Relaxed structures from a DFT study of C on Si's site near the interface of SiO2 on the polar faces of 4H-SiC

They can include metastable forms and reference structures, such as a clean host or a free molecule. Learned potentials proposed many of the starting structures, and made any amorphous part.

A periodic cell (C92H8O63Si119, charge -2), relaxed in r2SCAN:
282
Lattice="11.0972 0 0 -0.4268 11.089 0 -0.8096 0.6209 25.9901" pbc="T T T"
C 4.058 4.668 0.501
C 3.196 7.628 0.626
C 7.944 1.021 0.734
C 4.909 1.631 0.663
C 0.956 5.288 0.653
C 6.308 6.916 0.683
C 8.213 8.808 0.698
C 10.786 0.124 0.785
C 1.85 2.389 0.773
C 9.946 3.136 0.826
C 6.982 3.873 0.792
C 0.195 8.376 0.763
C 5.285 9.823 0.791
C 2.299 10.572 0.763
C 7.828 7.252 0.927
Si 10.648 6.629 0.96
C 8.785 6.293 1.078
Si 3.603 2.913 1.237
Si 2.716 5.869 1.168
Si 5.76 5.174 1.305
Si 4.931 8.085 1.348
Si 7.029 10.243 1.282
Si 1.423 0.663 1.39
Si 6.576 2.161 1.36
Si 0.566 3.616 1.384
Si 8.624 4.447 1.425
Si 1.888 8.822 1.35
Si 9.933 9.455 1.394
Si 4.013 11.043 1.375
Si 9.591 1.408 1.511
C 2.733 5.854 3.119
C 6.573 2.157 3.246
C 3.601 2.91 3.165
C 5.714 5.136 3.203
C -0.262 6.583 3.173
C 4.867 8.083 3.23
C 1.888 8.812 3.232
C 7.015 10.313 3.201
C 1.444 0.676 3.267
C 9.574 1.399 3.344
C 0.593 3.625 3.264
C 8.695 4.373 3.293
C 9.972 9.525 3.268
C 4.014 11.04 3.252
C 7.84 7.354 3.58
Si 5.294 3.409 3.836
Si 2.313 4.143 3.809
Si 10.419 4.902 3.847
Si 4.429 6.357 3.823
Si 1.42 7.062 3.789
Si 6.157 0.432 3.861
Si 3.163 1.187 3.853
Si 0.184 1.914 3.915
Si 8.279 2.656 3.897
Si 7.424 5.649 3.897
Si 9.553 7.779 3.877
Si 6.591 8.564 3.882
Si 3.586 9.303 3.865
Si 0.589 10.025 3.87
Si 8.705 10.748 3.901
C 5.288 3.391 5.748
C 2.323 4.135 5.733
C 4.439 6.356 5.74
C 1.474 7.077 5.728
C 6.146 0.435 5.762
C 3.163 1.184 5.763
C 0.179 1.907 5.798
C 8.278 2.633 5.785
C 10.419 4.865 5.764
C 7.409 5.562 5.8
C 9.614 7.824 5.8
C 6.527 8.617 5.797
C 3.578 9.314 5.767
C 0.603 10.043 5.775
C 8.701 10.757 5.793
Si 7.848 7.343 6.268
Si 1.46 0.676 6.395
Si 9.558 1.397 6.384
Si 6.565 2.151 6.374
Si 3.591 2.904 6.377
Si 0.612 3.647 6.367
Si 8.708 4.366 6.379
Si 5.711 5.116 6.374
Si 2.742 5.86 6.366
Si -0.228 6.591 6.369
Si 4.858 8.087 6.387
Si 1.88 8.799 6.372
Si 9.998 9.53 6.401
Si 6.984 10.293 6.413
Si 4.016 11.033 6.384
C 7.847 7.343 8.22
C 1.462 0.677 8.298
C 9.562 1.401 8.27
C 6.564 2.138 8.271
C 3.596 2.895 8.291
C 0.628 3.635 8.262
C 8.721 4.362 8.27
C 5.702 5.119 8.266
C 2.739 5.849 8.284
C -0.224 6.584 8.262
C 4.86 8.07 8.29
C 1.887 8.802 8.283
C 9.996 9.549 8.299
C 7 10.298 8.312
C 4.017 11.029 8.294
Si 6.978 3.87 8.84
Si 9.141 6.129 8.819
Si 7.86 0.929 8.922
Si 4.867 1.661 8.935
Si 1.893 2.409 8.919
Si 10.025 3.116 8.855
Si 4.014 4.62 8.919
Si 1.035 5.353 8.91
Si 6.157 6.843 8.88
Si 3.167 7.57 8.919
Si 0.179 8.306 8.899
Si 8.28 9.046 8.895
Si 5.293 9.791 8.922
Si 2.313 10.527 8.911
Si -0.682 11.273 8.912
C 10.04 3.1 10.726
C 6.971 3.854 10.701
C 9.148 6.126 10.684
C 7.866 0.932 10.842
C 1.895 2.413 10.839
C 4.022 4.615 10.837
C 1.039 5.346 10.833
C 6.154 6.836 10.794
C 3.175 7.572 10.836
C 0.18 8.301 10.803
C 8.283 9.05 10.806
C 5.296 9.79 10.837
C 2.313 10.528 10.812
C -0.68 11.281 10.814
C 4.867 1.656 10.877
Si 8.72 4.362 11.106
Si 1.459 0.68 11.415
Si 5.757 5.1 11.392
Si -0.272 6.566 11.399
Si 7.869 7.305 11.391
Si 1.882 8.803 11.425
Si 9.999 9.547 11.401
Si 7.011 10.283 11.441
Si 9.576 1.432 11.46
Si 6.593 2.171 11.456
Si 3.588 2.906 11.5
Si 0.592 3.626 11.461
Si 2.749 5.848 11.461
Si 4.888 8.064 11.463
Si 4.009 11.002 11.48
C 8.728 4.341 12.836
C 1.467 0.679 13.281
C 5.804 5.082 13.283
C -0.296 6.536 13.311
C 7.89 7.273 13.297
C 1.868 8.799 13.309
C 10.006 9.561 13.281
C 7.014 10.278 13.337
C 6.608 2.177 13.399
C 0.555 3.628 13.427
C 2.773 5.862 13.376
C 4.909 8.057 13.418
C 4.01 10.982 13.412
C 9.574 1.454 13.453
C 3.573 2.922 13.473
Si 7.625 5.441 13.808
Si 8.345 2.882 13.894
Si 10.184 4.796 13.862
Si 4.544 6.301 13.932
Si 1.409 7.075 13.907
Si 9.586 7.816 13.857
Si 0.608 10.046 13.896
Si 8.719 10.777 13.944
Si 6.164 0.423 13.964
Si 3.156 1.149 13.969
Si 0.217 1.876 14.006
Si 5.337 3.414 13.971
Si 2.24 4.195 14.047
Si 6.652 8.527 13.971
Si 3.549 9.217 14.04
C 8.707 4.411 15.163
H 1.248 7.149 15.356
O 9.53 7.943 15.494
O 0.667 10.211 15.549
O 6.078 0.396 15.585
O 2.957 1.029 15.606
O 5.501 3.623 15.61
O 4.786 6.168 15.568
O 6.977 8.559 15.611
O 8.723 10.514 15.583
O 0.427 1.659 15.674
O 2.002 4.471 15.672
O 3.33 8.94 15.667
Si 8.476 9 16.142
Si 1.533 0.543 16.23
H 8.687 4.45 16.248
Si 5.188 4.918 16.529
Si 6.245 0.699 17.142
H 10.406 1.714 17.097
Si 2.402 5.125 17.103
O 2.432 6.742 17.11
Si 3.085 8.232 17.118
O 7.468 1.732 17.331
O 3.887 4.581 17.43
O 4.904 1.408 17.724
O 6.286 5.278 17.657
O 8.744 8.936 17.712
O 4.549 8.143 17.793
O 1.235 11.494 17.831
O 6.096 10.361 17.873
O 10.032 1.49 17.962
O 2.109 9.098 18.079
O 1.503 4.549 18.319
Si 8.623 2.112 18.397
O 8.726 3.738 18.489
Si 5.583 9.029 18.649
O 8.956 6.45 18.695
Si 8.398 7.956 18.947
Si 1.488 10.319 18.945
Si 4.577 2.174 19.115
O 6.784 8.031 19.068
O 3.01 2.538 19.2
Si 5.903 5.007 19.251
O 5.502 3.45 19.378
Si 8.725 5.032 19.469
Si 1.917 3.642 19.615
O 0.065 10.009 19.63
H 4.862 5.9 19.747
O 8.192 1.429 19.8
O 4.843 9.525 19.981
O 7.253 5.178 20.131
O 0.567 2.932 20.158
O 2.511 10.663 20.177
O 4.991 1.135 20.269
O 9.071 8.554 20.273
O 9.845 4.802 20.595
Si 4.069 10.748 20.68
O 2.537 4.556 20.823
Si -0.975 9.653 20.819
Si 8.7 1.133 21.308
Si -0.455 3.558 21.269
O 9.271 10.936 21.325
O 1.299 6.699 21.623
O 9.589 2.431 21.73
O -0.144 8.962 22.021
Si 1.771 5.213 22.106
O 7.37 0.913 22.227
O 4.537 10.663 22.22
O 0.511 4.196 22.415
Si 0.366 7.564 22.647
O -0.857 6.542 22.935
Si 5.64 11.496 23.1
O 2.615 5.455 23.451
O 5.227 1.533 23.859
O 1.247 7.844 23.977
O 8.848 4.588 24.166
O 6.745 8.187 24.195
O 4.169 3.689 24.259
O 5.091 6 24.3
O 3.983 8.226 24.267
O 2.322 10.107 24.324
O 6.16 10.579 24.299
O -0.032 11.323 24.343
O 2.636 1.577 24.36
O 9.749 2.118 24.358
Si 9.872 5.892 24.376
O 8.682 10.438 24.353
Si 3.708 5.168 24.623
Si 4.085 2.191 24.78
Si 5.368 7.522 24.8
Si 2.473 8.559 24.77
Si 7.343 9.606 24.829
Si 10.023 0.605 24.922
Si 1.474 11.334 24.917
Si 8.779 3.22 25.09
O 0.122 5.419 25.221
O 9.402 7.149 25.215
O 7.438 2.179 25.328
H 0.959 3.027 25.67
H 6.227 4.496 25.69
H -0.61 9.125 25.666
H 4.453 10.443 25.689

A periodic cell (C92H8O63Si119, charge -2), relaxed in r2SCAN:
282
Lattice="11.0972 0 0 -0.4268 11.089 0 -0.8096 0.6209 25.9901" pbc="T T T"
C 4.068 4.661 0.524
C 8.319 9.208 0.646
C 4.933 1.641 0.651
C 3.222 7.629 0.66
C 10.887 0.143 0.756
C 7.951 1.081 0.761
C 1.899 2.412 0.766
C 10.015 3.06 0.802
C 7.018 3.867 0.783
C 0.913 5.341 0.761
C 6.361 6.85 0.82
C 0.178 8.298 0.808
C 5.328 9.831 0.793
C 2.326 10.566 0.756
C 9.029 6.095 0.97
Si 3.639 2.924 1.229
Si 2.746 5.867 1.177
Si 7.085 10.324 1.242
Si 5.817 5.154 1.348
Si 4.988 8.079 1.346
Si 1.904 8.816 1.34
Si 9.935 9.514 1.335
Si 1.469 0.681 1.366
Si 6.593 2.179 1.362
Si 0.595 3.594 1.385
Si 8.699 4.311 1.426
Si 4.048 11.039 1.353
Si 9.64 1.366 1.486
Si 10.784 6.623 1.465
C 7.702 6.62 1.665
C 2.744 5.845 3.135
C 7.866 7.287 3.109
C 3.62 2.893 3.168
C 5.693 5.088 3.232
C 4.892 8.069 3.225
C 1.91 8.804 3.233
C 10.008 9.526 3.243
C 7.036 10.322 3.188
C 4.037 11.034 3.24
C 1.475 0.67 3.257
C 9.607 1.379 3.333
C 6.589 2.147 3.253
C 0.624 3.609 3.27
C 8.747 4.312 3.291
C -0.228 6.572 3.309
Si 7.435 5.59 3.728
Si 6.179 0.418 3.848
Si 3.187 1.174 3.843
Si 5.304 3.38 3.849
Si 2.344 4.125 3.814
Si 4.45 6.334 3.819
Si 1.488 7.072 3.841
Si 9.542 7.806 3.821
Si 6.632 8.556 3.766
Si 3.618 9.301 3.848
Si 0.211 1.892 3.908
Si 8.302 2.615 3.893
Si 10.437 4.835 3.889
Si 0.613 10.023 3.856
Si 8.728 10.738 3.874
C 2.345 4.119 5.739
C 7.442 5.575 5.725
C 4.453 6.337 5.734
C 1.493 7.069 5.748
C 9.568 7.797 5.739
C 6.605 8.545 5.705
C 6.17 0.404 5.755
C 3.185 1.165 5.761
C 0.202 1.891 5.795
C 8.296 2.614 5.782
C 5.311 3.365 5.757
C 10.443 4.84 5.776
C 3.611 9.297 5.756
C 0.622 10.022 5.769
C 8.728 10.748 5.773
Si 5.744 5.104 6.339
Si -0.226 6.576 6.345
Si 7.86 7.298 6.33
Si 4.897 8.059 6.344
Si 1.481 0.659 6.389
Si 9.579 1.384 6.376
Si 6.586 2.123 6.371
Si 3.613 2.885 6.38
Si 0.639 3.623 6.371
Si 8.716 4.357 6.353
Si 2.765 5.841 6.371
Si 1.909 8.793 6.373
Si 10.004 9.517 6.37
Si 7.021 10.258 6.367
Si 4.039 11.018 6.377
C 5.727 5.105 8.245
C -0.215 6.579 8.241
C 7.863 7.324 8.231
C 1.48 0.664 8.293
C 9.58 1.383 8.261
C 6.582 2.119 8.267
C 3.613 2.88 8.291
C 0.645 3.623 8.262
C 8.732 4.35 8.253
C 2.759 5.838 8.283
C 4.891 8.06 8.26
C 1.909 8.793 8.279
C 10.012 9.526 8.275
C 7.016 10.27 8.28
C 4.036 11.015 8.288
Si 10.038 3.102 8.844
Si 6.994 3.854 8.831
Si 9.161 6.108 8.817
Si 7.875 0.908 8.905
Si 4.884 1.646 8.933
Si 1.909 2.396 8.919
Si 4.036 4.605 8.91
Si 1.051 5.344 8.899
Si 6.167 6.825 8.876
Si 3.193 7.563 8.904
Si 0.198 8.295 8.89
Si 8.297 9.036 8.889
Si 5.312 9.778 8.91
Si 2.333 10.518 8.909
Si -0.663 11.257 8.898
C 10.052 3.091 10.716
C 6.986 3.845 10.693
C 9.163 6.116 10.678
C 7.879 0.917 10.828
C 1.908 2.405 10.836
C 4.038 4.606 10.829
C 1.051 5.34 10.822
C 6.167 6.827 10.787
C 3.195 7.565 10.824
C 0.195 8.292 10.793
C 8.297 9.041 10.799
C 5.311 9.781 10.828
C 2.329 10.521 10.808
C -0.666 11.268 10.802
C 4.881 1.647 10.873
Si 8.733 4.351 11.102
Si 1.473 0.671 11.409
Si 9.589 1.42 11.448
Si 6.607 2.16 11.448
Si 5.772 5.09 11.388
Si -0.258 6.559 11.395
Si 7.883 7.296 11.386
Si 1.898 8.796 11.417
Si 10.014 9.538 11.395
Si 7.022 10.275 11.439
Si 3.601 2.898 11.499
Si 0.605 3.619 11.454
Si 2.765 5.841 11.452
Si 4.903 8.057 11.459
Si 4.024 10.995 11.477
C 8.74 4.337 12.831
C 1.478 0.674 13.273
C 5.816 5.079 13.276
C -0.284 6.532 13.307
C 7.901 7.269 13.293
C 1.879 8.794 13.3
C 10.017 9.556 13.273
C 7.022 10.277 13.337
C 9.586 1.45 13.438
C 6.621 2.175 13.39
C 0.567 3.625 13.419
C 2.783 5.857 13.368
C 4.92 8.053 13.413
C 4.022 10.979 13.409
C 3.584 2.918 13.474
Si 7.637 5.436 13.804
Si 8.357 2.877 13.887
Si 10.196 4.792 13.858
Si 4.555 6.298 13.927
Si 1.421 7.071 13.902
Si 9.596 7.813 13.856
Si 0.618 10.042 13.892
Si 8.73 10.775 13.936
Si 6.171 0.428 13.971
Si 3.164 1.144 13.969
Si 0.227 1.872 13.996
Si 5.35 3.411 13.968
Si 6.663 8.525 13.971
Si 3.558 9.216 14.035
Si 2.248 4.194 14.051
C 8.72 4.405 15.157
H 1.262 7.146 15.351
O 9.538 7.946 15.491
O 0.669 10.21 15.543
O 6.063 0.444 15.591
O 2.958 1.021 15.604
O 5.515 3.626 15.604
O 4.792 6.165 15.561
O 6.989 8.566 15.61
O 8.737 10.52 15.573
O 0.432 1.66 15.662
O 1.996 4.484 15.674
O 3.329 8.949 15.659
Si 8.488 9.009 16.143
Si 1.53 0.543 16.231
H 8.7 4.446 16.244
Si 5.191 4.917 16.527
H 10.393 1.771 17.073
Si 2.404 5.138 17.109
O 2.455 6.756 17.106
Si 3.089 8.254 17.119
Si 6.217 0.772 17.152
O 7.444 1.809 17.324
O 3.886 4.572 17.418
O 4.875 1.488 17.734
O 6.281 5.292 17.656
O 8.761 8.965 17.711
O 4.555 8.191 17.786
O 1.218 11.503 17.833
O 10.014 1.551 17.936
O 6.072 10.431 17.879
O 2.1 9.112 18.075
O 1.506 4.6 18.341
Si 8.609 2.171 18.391
O 8.733 3.793 18.53
Si 5.579 9.086 18.648
O 8.956 6.496 18.716
Si 8.399 8.004 18.959
Si 1.478 10.329 18.953
Si 4.553 2.235 19.145
O 6.785 8.089 19.055
O 2.996 2.638 19.301
Si 5.893 5.052 19.255
O 5.499 3.497 19.409
Si 8.715 5.09 19.507
Si 1.882 3.739 19.684
H 4.839 5.947 19.721
O 0.07 10.005 19.662
O 8.171 1.461 19.772
O 4.836 9.561 19.984
O 7.232 5.246 20.141
O 0.528 3.022 20.208
O 2.505 10.692 20.169
O 4.978 1.168 20.266
O 9.057 8.599 20.291
O 9.809 4.884 20.668
Si 4.057 10.783 20.683
O 2.417 4.702 20.896
Si -0.994 9.698 20.852
Si 8.666 1.176 21.287
Si -0.508 3.616 21.328
O 9.266 11.008 21.29
O 9.518 2.491 21.722
O 0.975 6.691 21.818
O -0.217 9.041 22.103
O 7.331 0.951 22.176
Si 1.65 5.272 22.23
O 4.506 10.7 22.223
O 0.428 4.207 22.526
Si 0.171 7.661 22.847
Si 5.623 11.546 23.081
O 9.895 6.904 23.309
O 2.576 5.55 23.517
O 5.225 1.624 23.798
O 1.195 7.924 24.074
O 4.111 3.737 24.24
O 8.773 4.537 24.152
O 6.726 8.308 24.25
O 8.73 10.435 24.248
O 9.757 2.088 24.315
O 2.398 10.115 24.339
O 6.161 10.673 24.283
O 0.016 11.301 24.32
O 2.652 1.586 24.36
O 5.128 6.028 24.366
O 4.022 8.199 24.403
Si 9.466 5.978 24.576
Si 3.72 5.223 24.655
Si 4.091 2.234 24.76
Si 2.501 8.569 24.816
Si 5.46 7.54 24.923
Si 7.351 9.736 24.884
Si 1.512 11.329 24.907
Si 9.63 11.665 24.881
Si 8.787 3.164 25.073
O 7.443 2.173 25.337
O -0.18 5.747 25.319
O 8.416 6.841 25.483
H 1.002 3.039 25.66
H 6.238 4.453 25.682
H -0.661 8.853 25.704
H 4.493 10.446 25.69

A periodic cell (C92H8O63Si119, charge -1, net moment 1 μB), relaxed in r2SCAN:
282
Lattice="11.0972 0 0 -0.4268 11.089 0 -0.8096 0.6209 25.9901" pbc="T T T"
C 4.063 4.666 0.516
C 4.935 1.642 0.647
C 3.218 7.628 0.655
C 8.311 9.167 0.658
C 10.878 0.146 0.754
C 7.953 1.079 0.75
C 1.894 2.412 0.759
C 10.007 3.077 0.797
C 7.02 3.885 0.798
C 0.909 5.341 0.754
C 6.376 6.85 0.816
C 0.18 8.301 0.802
C 5.327 9.826 0.785
C 2.325 10.567 0.753
C 9.017 6.135 0.966
Si 3.635 2.915 1.23
Si 2.738 5.873 1.178
Si 7.079 10.323 1.242
Si 5.764 5.139 1.323
Si 4.975 8.081 1.343
Si 1.905 8.82 1.339
Si 9.944 9.517 1.337
Si 1.467 0.679 1.366
Si 6.594 2.179 1.358
Si 0.596 3.597 1.384
Si 8.709 4.314 1.429
Si 4.047 11.039 1.351
Si 9.636 1.373 1.484
Si 10.795 6.628 1.463
C 7.79 6.929 1.524
C 2.748 5.841 3.132
C 7.862 7.245 3.067
C 6.591 2.141 3.248
C 3.62 2.894 3.164
C 5.719 5.091 3.217
C 4.889 8.065 3.22
C 1.909 8.802 3.23
C 10.002 9.519 3.239
C 7.039 10.31 3.183
C 4.038 11.031 3.236
C 1.473 0.667 3.254
C 9.606 1.381 3.328
C 0.62 3.607 3.266
C 8.732 4.327 3.292
C -0.222 6.569 3.304
Si 6.178 0.412 3.85
Si 3.187 1.171 3.846
Si 5.307 3.373 3.847
Si 2.342 4.122 3.817
Si 7.434 5.574 3.839
Si 4.452 6.333 3.818
Si 1.494 7.071 3.846
Si 9.553 7.796 3.822
Si 6.623 8.548 3.764
Si 0.211 1.889 3.911
Si 8.299 2.611 3.895
Si 10.441 4.836 3.892
Si 3.615 9.301 3.85
Si 0.613 10.02 3.86
Si 8.728 10.739 3.877
C 2.345 4.118 5.736
C 7.442 5.583 5.745
C 4.454 6.334 5.728
C 1.493 7.068 5.747
C 9.567 7.795 5.734
C 6.608 8.542 5.697
C 6.172 0.403 5.752
C 3.186 1.163 5.757
C 0.203 1.889 5.793
C 8.297 2.616 5.779
C 5.313 3.367 5.751
C 10.443 4.839 5.773
C 3.612 9.295 5.753
C 0.622 10.02 5.766
C 8.728 10.748 5.769
Si 7.865 7.313 6.349
Si 4.896 8.058 6.347
Si 1.482 0.658 6.393
Si 9.581 1.383 6.38
Si 6.586 2.122 6.375
Si 3.613 2.883 6.383
Si 0.641 3.62 6.376
Si 8.726 4.35 6.367
Si 5.731 5.101 6.355
Si 2.763 5.838 6.376
Si -0.223 6.574 6.351
Si 1.91 8.792 6.378
Si 10.006 9.518 6.374
Si 7.022 10.259 6.37
Si 4.04 11.016 6.381
C 5.728 5.104 8.246
C -0.214 6.579 8.239
C 7.864 7.324 8.234
C 1.481 0.663 8.291
C 9.58 1.383 8.259
C 6.583 2.118 8.264
C 3.614 2.879 8.288
C 0.646 3.622 8.261
C 8.732 4.35 8.252
C 2.761 5.837 8.28
C 4.893 8.059 8.257
C 1.91 8.792 8.277
C 10.012 9.525 8.272
C 7.017 10.268 8.277
C 4.037 11.014 8.286
Si 10.04 3.099 8.85
Si 6.994 3.851 8.837
Si 9.163 6.108 8.823
Si 7.876 0.907 8.909
Si 4.884 1.645 8.937
Si 1.911 2.394 8.923
Si 4.035 4.603 8.915
Si 1.052 5.343 8.904
Si 6.167 6.825 8.883
Si 3.193 7.562 8.908
Si 0.199 8.295 8.894
Si 8.299 9.038 8.896
Si 5.313 9.777 8.914
Si 2.334 10.517 8.912
Si -0.662 11.256 8.902
C 10.053 3.09 10.716
C 6.987 3.844 10.693
C 9.164 6.115 10.678
C 7.88 0.916 10.827
C 1.909 2.404 10.835
C 4.039 4.605 10.828
C 1.052 5.34 10.821
C 6.168 6.825 10.787
C 3.196 7.564 10.822
C 0.196 8.291 10.792
C 8.298 9.04 10.799
C 5.312 9.779 10.826
C 2.33 10.52 10.806
C -0.665 11.267 10.8
C 4.882 1.646 10.872
Si 8.734 4.35 11.107
Si 1.474 0.67 11.412
Si 5.773 5.088 11.393
Si -0.256 6.558 11.4
Si 7.884 7.295 11.391
Si 1.899 8.795 11.42
Si 10.015 9.537 11.399
Si 7.022 10.274 11.443
Si 9.589 1.419 11.452
Si 6.608 2.159 11.452
Si 3.602 2.897 11.503
Si 0.606 3.618 11.458
Si 2.766 5.84 11.456
Si 4.904 8.056 11.464
Si 4.025 10.993 11.48
C 8.741 4.336 12.833
C 1.478 0.673 13.273
C 5.817 5.078 13.277
C -0.283 6.532 13.307
C 7.902 7.268 13.294
C 1.88 8.793 13.3
C 10.018 9.555 13.273
C 7.022 10.277 13.337
C 9.586 1.449 13.437
C 6.622 2.174 13.39
C 0.567 3.623 13.418
C 2.785 5.856 13.367
C 4.921 8.052 13.413
C 4.022 10.977 13.408
C 3.584 2.917 13.472
Si 7.638 5.435 13.807
Si 8.358 2.876 13.89
Si 10.197 4.79 13.861
Si 4.556 6.296 13.93
Si 1.423 7.07 13.905
Si 9.597 7.812 13.859
Si 0.619 10.042 13.894
Si 8.731 10.774 13.938
Si 6.171 0.426 13.973
Si 3.165 1.143 13.97
Si 0.228 1.871 13.998
Si 5.35 3.41 13.97
Si 6.664 8.524 13.974
Si 3.559 9.214 14.038
Si 2.249 4.193 14.053
C 8.721 4.404 15.159
H 1.265 7.145 15.352
O 9.539 7.946 15.492
O 0.671 10.21 15.543
O 6.059 0.443 15.592
O 2.959 1.021 15.604
O 5.515 3.624 15.604
O 4.793 6.164 15.562
O 6.991 8.565 15.611
O 8.737 10.52 15.573
O 0.433 1.659 15.662
O 1.996 4.482 15.673
O 3.331 8.945 15.659
Si 8.49 9.01 16.145
Si 1.532 0.543 16.232
H 8.7 4.446 16.245
Si 5.191 4.915 16.529
H 10.394 1.767 17.081
Si 2.404 5.136 17.11
O 2.455 6.753 17.105
Si 3.088 8.251 17.121
Si 6.217 0.767 17.154
O 7.442 1.807 17.322
O 3.885 4.568 17.418
O 4.875 1.478 17.744
O 6.282 5.29 17.657
O 8.763 8.965 17.713
O 4.554 8.189 17.79
O 1.221 11.504 17.834
O 10.012 1.544 17.942
O 6.077 10.426 17.877
O 2.099 9.11 18.074
O 1.504 4.596 18.341
Si 8.607 2.169 18.388
O 8.733 3.791 18.528
Si 5.583 9.082 18.648
O 8.959 6.494 18.714
Si 8.401 8.001 18.957
Si 1.48 10.328 18.952
O 6.788 8.085 19.055
Si 4.556 2.232 19.151
O 2.998 2.635 19.308
Si 5.893 5.05 19.255
O 5.502 3.494 19.412
Si 8.714 5.089 19.503
Si 1.881 3.734 19.68
H 4.838 5.944 19.722
O 0.073 10.008 19.664
O 8.164 1.464 19.773
O 4.846 9.562 19.987
O 7.233 5.246 20.141
O 0.528 3.017 20.211
O 2.508 10.686 20.17
O 4.977 1.17 20.28
O 9.059 8.594 20.292
O 9.806 4.881 20.668
Si 4.06 10.779 20.681
Si -0.996 9.7 20.845
O 2.411 4.702 20.896
Si 8.665 1.176 21.281
Si -0.512 3.612 21.323
O 9.26 11.004 21.294
O 9.517 2.486 21.729
O 0.966 6.694 21.819
O -0.223 9.05 22.108
O 7.337 0.947 22.186
Si 1.637 5.271 22.22
O 4.508 10.692 22.227
O 0.419 4.208 22.528
Si 0.163 7.668 22.84
Si 5.623 11.543 23.074
O 9.886 6.916 23.316
O 2.564 5.552 23.515
O 5.227 1.618 23.803
O 8.769 4.536 24.14
O 1.185 7.925 24.076
O 4.109 3.734 24.241
O 9.764 2.095 24.323
O 6.726 8.303 24.255
O 2.401 10.116 24.339
O 8.725 10.44 24.267
O 6.16 10.677 24.292
O 0.014 11.296 24.321
O 2.647 1.589 24.361
O 5.125 6.021 24.364
O 4.018 8.196 24.404
Si 3.711 5.22 24.632
Si 9.466 5.973 24.566
Si 4.09 2.23 24.753
Si 2.492 8.568 24.807
Si 5.452 7.534 24.904
Si 7.346 9.733 24.872
Si 1.512 11.329 24.901
Si 9.634 11.671 24.877
Si 8.781 3.169 25.06
O 7.438 2.182 25.332
O -0.183 5.746 25.316
O 8.397 6.806 25.487
H 0.999 3.039 25.654
H 6.251 4.491 25.695
H -0.656 8.858 25.697
H 4.49 10.444 25.683
